Relaxed point defects in InSeSb (P3m1)

Each is one defect in a periodic cell, named by the atoms that it adds and removes. Nearby atoms may have rearranged, and its site needn't be the most stable one. Unless it was free, the lattice is the bulk crystal's, which may come from another functional.

Sb in place of one In atom (In17Sb19Se18, charge -4), relaxed in r2SCAN+rVV10:
54
Lattice="12.2098 0 0 6.1049 10.574 0 0 0 13.1703" pbc="T T T"
In 3.999 2.371 1.316
In 8.246 2.354 1.32
In 8.107 9.277 1.341
In 10.179 5.782 1.376
In 14.24 5.783 1.386
In 6.12 5.859 1.434
In 16.346 9.276 1.357
In 12.214 9.441 1.456
In 12.221 2.132 1.64
Se 8.188 0.034 2.63
Se 4.043 0.051 2.621
Se 6.129 3.454 2.555
Se 12.207 7.032 2.609
Se 4.045 6.921 2.736
Se 8.188 6.93 2.743
Se 2.059 3.505 2.768
Se 10.182 3.504 2.771
Se 6.133 10.354 2.902
Sb 10.226 8.187 5.518
Sb 14.273 8.173 5.48
Sb 6.087 1.208 5.727
Sb 6.141 8.094 5.745
Sb 10.227 1.141 5.925
Sb 1.961 1.159 5.944
Sb 12.225 4.525 5.863
Sb 4.121 4.598 5.86
Sb 8.127 4.636 5.861
Sb 12.267 9.313 7.172
Sb 10.194 5.946 7.331
Sb 14.252 5.94 7.302
Sb 8.221 9.226 7.362
Sb 16.27 9.223 7.358
Sb 4.089 2.256 7.512
Sb 8.107 2.266 7.485
Sb 6.111 5.836 7.516
Sb 12.19 2.258 7.717
Se 6.073 10.025 9.564
Se 2.209 3.796 10.222
Se 9.93 3.807 10.214
Se 4.059 0.108 10.6
Se 8.139 0.108 10.599
Se 6.083 3.672 10.619
Se 12.193 7.133 10.643
Se 8.118 7.306 10.724
Se 16.249 7.318 10.745
In 3.923 2.545 11.683
In 8.237 2.544 11.689
In 10.088 5.889 11.74
In 14.289 5.879 11.748
In 7.817 9.943 11.717
In 16.579 9.958 11.735
In 6.081 6.066 11.81
In 12.203 9.501 11.839
Sb 12.201 1.755 12.074

Sb in place of one In atom (In17Sb19Se18, charge -6), relaxed in r2SCAN+rVV10:
54
Lattice="12.2098 0 0 6.1049 10.574 0 0 0 13.1703" pbc="T T T"
In 8.278 2.338 1.336
In 3.985 2.351 1.339
In 10.175 5.716 1.288
In 14.266 5.735 1.316
In 6.124 5.904 1.326
In 16.318 9.349 1.449
In 12.221 9.447 1.418
In 8.124 9.408 1.452
In 12.213 2.113 1.806
Se 6.136 3.5 2.471
Se 12.209 7.002 2.487
Se 4.161 0.079 2.718
Se 8.093 0.064 2.713
Se 4.059 6.883 2.69
Se 8.196 6.913 2.655
Se 2.105 3.533 2.828
Se 10.128 3.546 2.848
Se 6.114 10.336 3.103
Sb 14.34 8.237 5.406
Sb 10.146 8.226 5.54
Sb 6.062 1.27 5.743
Sb 12.229 4.633 5.667
Sb 10.202 1.196 5.849
Sb 1.988 1.172 5.915
Sb 4.144 4.578 5.947
Sb 8.082 4.652 5.938
Sb 6.128 8.053 5.856
Sb 12.288 9.315 7.079
Sb 14.209 6.009 7.201
Sb 10.241 5.939 7.283
Sb 8.156 9.304 7.444
Sb 16.323 9.362 7.411
Sb 8.117 2.255 7.512
Sb 4.068 2.231 7.584
Sb 12.18 2.335 7.6
Sb 6.1 5.809 7.665
Se 6.044 10.467 9.321
Se 9.874 3.726 10.064
Se 2.269 3.767 10.123
Se 12.204 7.099 10.63
Se 8.135 7.207 10.641
Se 16.287 7.264 10.628
Se 6.087 3.484 10.709
Se 14.367 10.537 10.681
Se 10.002 10.552 10.699
In 10.109 5.763 11.645
In 3.816 2.43 11.71
In 8.362 2.409 11.705
In 14.329 5.838 11.668
In 6.09 5.978 11.701
In 12.188 9.488 11.807
In 7.516 9.805 11.857
In 16.861 9.897 11.851
Sb 12.17 2.044 12.278

Sb in place of one In atom (In17Sb19Se18, charge -3, atomic moments summing to 0.5 μB), loosely relaxed in r2SCAN+rVV10:
54
Lattice="12.2098 0 0 6.1049 10.574 0 0 0 13.1703" pbc="T T T"
In 3.999 2.503 1.274
In 14.274 5.928 1.349
In 8.049 9.492 1.287
In 16.34 9.482 1.328
In 8.166 2.399 1.397
In 6.121 5.919 1.362
In 10.168 5.864 1.404
In 12.193 9.403 1.421
In 12.221 2.464 1.64
Se 4.019 0.1 2.503
Se 8.159 0.025 2.606
Se 6.107 3.565 2.609
Se 8.143 7.142 2.589
Se 16.331 7.143 2.617
Se 12.186 7.07 2.681
Se 12.21 0.006 2.754
Se 2.134 3.64 2.824
Se 10.088 3.601 2.819
Sb 6.191 1.199 5.609
Sb 14.317 8.241 5.585
Sb 10.179 8.223 5.727
Sb 4.137 4.694 5.829
Sb 2.044 1.134 5.895
Sb 10.303 1.197 5.867
Sb 12.258 4.633 5.851
Sb 8.121 4.742 5.877
Sb 6.14 8.146 5.923
Sb 12.288 9.416 7.231
Sb 4.19 2.284 7.387
Sb 8.165 2.312 7.391
Sb 10.224 5.904 7.428
Sb 14.286 5.976 7.357
Sb 16.247 9.37 7.423
Sb 8.204 9.332 7.505
Sb 12.306 2.364 7.616
Sb 6.096 5.823 7.596
Se 2.579 3.81 9.711
Se 6 10.252 10.14
Se 10.126 3.445 10.495
Se 6.072 3.425 10.625
Se 8.081 6.962 10.591
Se 12.104 6.982 10.575
Se 10.121 10.499 10.594
Se 14.19 10.524 10.602
Se 16.075 6.947 10.741
In 3.684 2.378 11.621
In 5.991 5.807 11.75
In 7.925 9.428 11.651
In 16.339 9.369 11.698
In 8.157 2.341 11.781
In 13.893 5.368 11.761
In 10.095 5.721 11.775
In 12.171 9.322 11.816
Sb 12.725 2.658 12.113

Sb in place of one Se atom (In18Sb19Se17, charge -1), relaxed in r2SCAN+rVV10:
54
Lattice="12.2098 0 0 6.1049 10.574 0 0 0 13.1703" pbc="T T T"
In 10.196 5.892 1.319
In 14.259 5.891 1.343
In 4.087 2.367 1.398
In 8.169 2.365 1.388
In 6.132 5.894 1.388
In 12.217 9.416 1.36
In 12.232 2.302 1.514
In 8.107 9.436 1.544
In 16.335 9.432 1.548
Se 8.09 0.033 2.65
Se 6.133 3.546 2.622
Se 2.086 3.599 2.632
Se 10.168 3.606 2.616
Se 4.07 6.991 2.647
Se 8.201 6.994 2.638
Se 12.226 7.064 2.591
Se 4.145 0.032 2.655
Sb 12.223 0.025 3.126
Sb 6.135 8.135 5.634
Sb 14.251 8.223 5.616
Sb 2.077 1.22 5.676
Sb 10.111 1.255 5.691
Sb 12.181 4.712 5.716
Sb 10.18 8.179 5.674
Sb 6.095 1.222 5.805
Sb 4.09 4.661 5.802
Sb 8.09 4.652 5.868
Sb 8.13 9.406 7.249
Sb 16.312 9.402 7.211
Sb 12.213 2.331 7.305
Sb 14.225 5.918 7.314
Sb 12.226 9.356 7.296
Sb 6.061 5.913 7.447
Sb 10.167 5.883 7.386
Sb 4.052 2.336 7.46
Sb 8.133 2.298 7.496
Se 6.103 3.52 10.531
Se 10.192 3.489 10.509
Se 14.222 3.505 10.517
Se 8.121 7.078 10.513
Se 12.204 7.051 10.481
Se 16.275 7.077 10.527
Se 14.262 10.541 10.531
Se 10.14 10.563 10.527
Se 6.098 10.553 10.639
In 10.161 5.864 11.705
In 14.237 5.874 11.728
In 12.194 9.399 11.742
In 4.052 2.343 11.767
In 8.146 2.328 11.76
In 6.096 5.887 11.762
In 12.207 2.354 11.874
In 8.151 9.381 11.9
In 16.256 9.384 11.905

Se in place of one In atom (In17Sb18Se19, charge -1), loosely relaxed in r2SCAN+rVV10:
54
Lattice="12.2098 0 0 6.1049 10.574 0 0 0 13.1703" pbc="T T T"
In 8.139 9.44 1.238
In 16.311 9.458 1.24
In 12.273 2.507 1.293
In 8.103 2.332 1.439
In 6.114 5.88 1.383
In 10.158 5.912 1.389
In 14.286 5.934 1.449
In 12.222 9.349 1.398
In 4.157 2.317 1.534
Se 12.234 0.13 2.467
Se 10.19 3.53 2.597
Se 8.124 7.134 2.602
Se 16.337 7.159 2.623
Se 14.279 10.534 2.624
Se 2.091 3.557 2.662
Se 12.208 7.031 2.698
Se 10.171 10.503 2.658
Se 6.15 3.577 2.757
Sb 6.104 1.127 5.742
Sb 4.081 4.698 5.73
Sb 8.166 4.702 5.745
Sb 1.998 1.144 5.837
Sb 10.221 1.144 5.835
Sb 12.218 4.645 5.756
Sb 10.164 8.213 5.786
Sb 14.25 8.213 5.779
Sb 6.105 8.241 5.858
Sb 8.128 2.344 7.364
Sb 4.082 2.35 7.365
Sb 6.119 5.828 7.396
Sb 10.2 5.846 7.398
Sb 14.25 5.837 7.377
Sb 12.206 9.374 7.401
Sb 12.211 2.371 7.497
Sb 8.161 9.375 7.483
Sb 16.255 9.379 7.479
Se 6.081 10.424 10.191
Se 6.038 3.489 10.536
Se 9.83 3.48 10.548
Se 12.206 6.894 10.535
Se 8.124 7.011 10.522
Se 16.263 7.028 10.529
Se 14.161 10.514 10.536
Se 10.203 10.522 10.552
Se 2.285 3.466 10.762
In 7.997 9.446 11.606
In 16.371 9.473 11.608
In 6.089 5.855 11.747
In 7.987 2.262 11.835
In 10.117 5.768 11.777
In 14.282 5.864 11.842
In 12.186 9.248 11.767
In 4.221 2.206 11.94
Se 12.236 3.06 11.886

Se in place of one In atom (In17Sb18Se19, charge -3), loosely relaxed in r2SCAN+rVV10:
54
Lattice="12.2098 0 0 6.1049 10.574 0 0 0 13.1703" pbc="T T T"
Se 12.824 1.857 0.555
In 7.821 9.865 1.327
In 12.159 9.476 1.429
In 3.827 2.546 1.51
In 6.151 5.951 1.466
In 8.254 2.491 1.594
In 14.182 5.715 1.569
In 10.098 5.802 1.582
In 16.428 9.577 1.565
Se 16.233 7.096 2.548
Se 3.979 0.1 2.551
Se 6.087 3.59 2.648
Se 12.179 7.128 2.644
Se 8.136 7.255 2.551
Se 8.114 0.049 2.665
Se 10.175 3.59 2.911
Se 2.157 3.683 3.137
Se 6.071 10.271 3.222
Sb 10.158 1.178 5.523
Sb 2.033 1.095 5.596
Sb 6.089 1.187 5.607
Sb 12.194 4.77 5.58
Sb 14.233 8.231 5.573
Sb 10.144 8.206 5.661
Sb 4.119 4.732 5.789
Sb 8.02 4.787 5.839
Sb 6.093 8.034 5.876
Sb 12.197 2.372 7.139
Sb 12.211 9.405 7.236
Sb 4.05 2.287 7.279
Sb 8.154 2.287 7.263
Sb 10.196 5.875 7.335
Sb 14.206 5.938 7.28
Sb 8.147 9.381 7.343
Sb 16.205 9.446 7.256
Sb 6.042 5.787 7.679
Se 6.073 10.344 10.238
Se 2.176 3.624 10.314
Se 10.18 3.488 10.526
Se 8.192 6.934 10.542
Se 4.04 0.033 10.627
Se 12.199 7.031 10.643
Se 8.167 0.008 10.66
Se 6.148 3.455 10.661
Se 16.231 7.06 10.739
In 12.369 2.194 11.303
In 6.129 5.839 11.848
In 8.061 9.316 11.767
In 12.192 9.412 11.833
In 3.989 2.409 11.886
In 10.193 5.789 11.931
In 14.191 5.77 11.92
In 16.365 9.471 11.915
In 8.208 2.348 11.96

Se in place of one Sb atom (In18Sb17Se19, charge +1), relaxed in r2SCAN+rVV10:
54
Lattice="12.2098 0 0 6.1049 10.574 0 0 0 13.1703" pbc="T T T"
In 4.082 2.372 1.445
In 8.149 2.375 1.438
In 12.22 2.365 1.447
In 6.12 5.894 1.433
In 10.187 5.897 1.429
In 14.261 5.895 1.437
In 8.151 9.412 1.438
In 16.296 9.413 1.434
In 12.227 9.419 1.497
Se 0.016 0.015 2.69
Se 4.067 0.033 2.719
Se 8.182 0.038 2.72
Se 6.118 3.55 2.692
Se 10.186 3.556 2.685
Se 14.257 3.553 2.692
Se 4.086 7.072 2.688
Se 8.159 7.07 2.686
Se 12.226 7.054 2.714
Sb 2.018 1.143 5.639
Sb 10.153 1.162 5.64
Sb 6.087 1.147 5.714
Sb 4.057 4.695 5.716
Sb 8.078 4.707 5.736
Sb 12.165 4.703 5.666
Sb 6.073 8.169 5.73
Sb 10.168 8.216 5.727
Sb 14.204 8.227 5.725
Se 12.195 2.342 7.003
Sb 4.017 2.334 7.329
Sb 8.147 2.335 7.335
Sb 14.206 5.838 7.337
Sb 8.091 9.4 7.341
Sb 16.269 9.424 7.338
Sb 10.14 5.84 7.363
Sb 6.056 5.854 7.408
Sb 12.184 9.395 7.374
Se 12.193 0.001 10.541
Se 6.084 3.509 10.561
Se 10.171 3.507 10.55
Se 14.216 3.509 10.557
Se 8.124 7.044 10.556
Se 16.252 7.043 10.553
Se 12.191 7.062 10.576
Se 10.167 10.556 10.585
Se 14.213 10.556 10.572
In 4.041 2.34 11.813
In 8.127 2.339 11.805
In 12.193 2.335 11.822
In 6.081 5.868 11.801
In 10.16 5.86 11.8
In 14.218 5.86 11.806
In 8.112 9.398 11.808
In 16.264 9.397 11.8
In 12.192 9.396 11.859

Se in place of one Sb atom (In18Sb17Se19, charge -1), loosely relaxed in r2SCAN+rVV10:
54
Lattice="12.2098 0 0 6.1049 10.574 0 0 0 13.1703" pbc="T T T"
In 14.165 6.026 1.311
In 16.195 9.469 1.34
In 8.134 2.318 1.434
In 12.212 2.393 1.42
In 6.082 5.904 1.434
In 10.228 5.936 1.416
In 11.897 9.614 1.532
In 4.035 2.29 1.568
In 8.196 9.489 1.576
Se 12.132 0.039 2.642
Se 10.163 3.567 2.629
Se 14.207 3.688 2.597
Se 16.238 7.12 2.591
Se 8.128 0.007 2.701
Se 6.115 3.55 2.676
Se 8.152 7.054 2.678
Se 12.209 7.096 2.716
Se 3.731 0.236 3.27
Sb 2.009 1.24 5.354
Sb 4.074 4.759 5.606
Sb 10.203 8.15 5.639
Sb 6.06 8.255 5.564
Sb 6.183 1.139 5.685
Sb 8.133 4.631 5.69
Sb 14.198 8.151 5.8
Sb 10.156 1.242 5.922
Sb 12.172 4.477 5.878
Sb 4.006 2.323 7.108
Sb 8.12 9.511 7.085
Sb 6.111 5.931 7.245
Se 12.018 2.35 7.443
Sb 14.269 5.732 7.395
Sb 10.112 5.86 7.36
Sb 16.318 9.321 7.374
Sb 12.139 9.395 7.355
Sb 8.062 2.387 7.472
Se 12.189 6.902 10.311
Se 8.233 0.049 10.371
Se 4.084 7.023 10.525
Se 2.112 3.411 10.615
Se 6.068 3.479 10.647
Se 10.17 3.516 10.599
Se 8.139 7.077 10.619
Se 6.207 10.537 10.584
Se 10.309 10.454 10.662
In 14.194 5.855 11.693
In 16.273 9.418 11.714
In 8.15 2.276 11.802
In 12.219 2.318 11.804
In 6.096 5.865 11.819
In 10.226 5.889 11.78
In 4.104 2.186 11.927
In 12.507 9.172 11.873
In 8.241 9.411 11.92
